Relaxed crystal structures

CaSnGe (Cmcm), relaxed in r2SCAN+rVV10:
{"group": "Cmcm", "cell": {"a": 4.306, "b": 17.904, "c": 4.005}, "sites": [["Ca", "4c", 0, 0.0948, 0.25], ["Sn", "4c", 0, 0.7352, 0.25], ["Ge", "4c", 0, 0.4573, 0.25]]}

CaGeAs (P4/nmm), relaxed in r2SCAN+rVV10:
{"group": "P4/nmm", "origin": 2, "cell": {"a": 4.134, "c": 8.408}, "sites": [["Ca", "2c", 0.25, 0.25, 0.6808], ["Ge", "2c", 0.25, 0.25, 0.0447], ["As", "2c", 0.25, 0.25, 0.3245]]}

CaGeAs (Cmcm), relaxed in r2SCAN+rVV10:
{"group": "Cmcm", "cell": {"a": 4.011, "b": 16.811, "c": 4.456}, "sites": [["Ca", "4c", 0, 0.1509, 0.25], ["Ge", "4c", 0, 0.4695, 0.25], ["As", "4c", 0, 0.331, 0.25]]}

CaGeAs (P21/m), relaxed in r2SCAN+rVV10:
{"group": "P2_1/m", "cell": {"a": 4.143, "b": 4.194, "c": 8.412, "beta": 93.38}, "sites": [["Ca", "2e", 0.2642, 0.25, 0.6828], ["Ge", "2e", 0.1804, 0.25, 0.0474], ["As", "2e", 0.2366, 0.25, 0.3271]]}

CaGeSi (R-3m), relaxed in r2SCAN+rVV10:
{"group": "R-3m", "cell": {"a": 3.914, "c": 30.523}, "sites": [["Ca", "6c", 0, 0, 0.0816], ["Si", "6c", 0, 0, 0.1823], ["Ge", "6c", 0, 0, 0.3502]]}

CaGeAs (P21/m), relaxed in r2SCAN+rVV10:
{"group": "P2_1/m", "cell": {"a": 8.44, "b": 4.231, "c": 9.236, "beta": 105.91}, "sites": [["Ge", "2e", 0.1702, 0.25, 0.0873], ["Ge", "2e", 0.8618, 0.25, 0.0687], ["As", "2e", 0.3305, 0.25, 0.343], ["As", "2e", 0.8114, 0.25, 0.3103], ["Ca", "2e", 0.0789, 0.75, 0.3568], ["Ca", "2e", 0.5697, 0.75, 0.3247]]}

CaGeAs (Cmcm), relaxed in r2SCAN+rVV10:
{"group": "Cmcm", "cell": {"a": 4.61, "b": 34.028, "c": 3.785}, "sites": [["Ge", "4c", 0, 0.0222, 0.25], ["Ge", "4c", 0, 0.5531, 0.25], ["As", "4c", 0, 0.3979, 0.25], ["Ca", "4c", 0, 0.12, 0.25], ["As", "4c", 0, 0.2027, 0.25], ["Ca", "4c", 0, 0.2908, 0.25]]}

CaGeAs (P21/c), relaxed in r2SCAN+rVV10:
{"group": "P2_1/c", "cell": {"a": 9.163, "b": 4.244, "c": 8.137, "beta": 113.53}, "sites": [["Ca", "4e", 0.1718, 0.2485, 0.456], ["Ge", "4e", 0.4557, 0.6081, 0.3191], ["As", "4e", 0.1817, 0.7494, 0.2112]]}

CaAlAs (P4/nmm), relaxed in r2SCAN+rVV10:
{"group": "P4/nmm", "origin": 2, "cell": {"a": 4.117, "c": 8.769}, "sites": [["Ca", "2c", 0.25, 0.25, 0.6665], ["Al", "2c", 0.25, 0.25, 0.0598], ["As", "2c", 0.25, 0.25, 0.3272]]}

CaScSb (P4/nmm), relaxed in PBEsol:
{"group": "P4/nmm", "origin": 2, "cell": {"a": 4.412, "c": 8.128}, "sites": [["Ca", "2c", 0.25, 0.25, 0.3468], ["Sc", "2a", 0.75, 0.25, 0], ["Sb", "2c", 0.25, 0.25, 0.748]]}

CaCuSb (P4/nmm), relaxed in PBEsol:
{"group": "P4/nmm", "origin": 2, "cell": {"a": 4.398, "c": 6.86}, "sites": [["Ca", "2c", 0.25, 0.25, 0.3053], ["Cu", "2a", 0.75, 0.25, 0], ["Sb", "2c", 0.25, 0.25, 0.7744]]}

CaCuSb (P4/nmm), relaxed in r2SCAN+rVV10:
{"group": "P4/nmm", "origin": 2, "cell": {"a": 4.433, "c": 6.883}, "sites": [["Ca", "2c", 0.25, 0.25, 0.3051], ["Cu", "2a", 0.75, 0.25, 0], ["Sb", "2c", 0.25, 0.25, 0.7743]]}
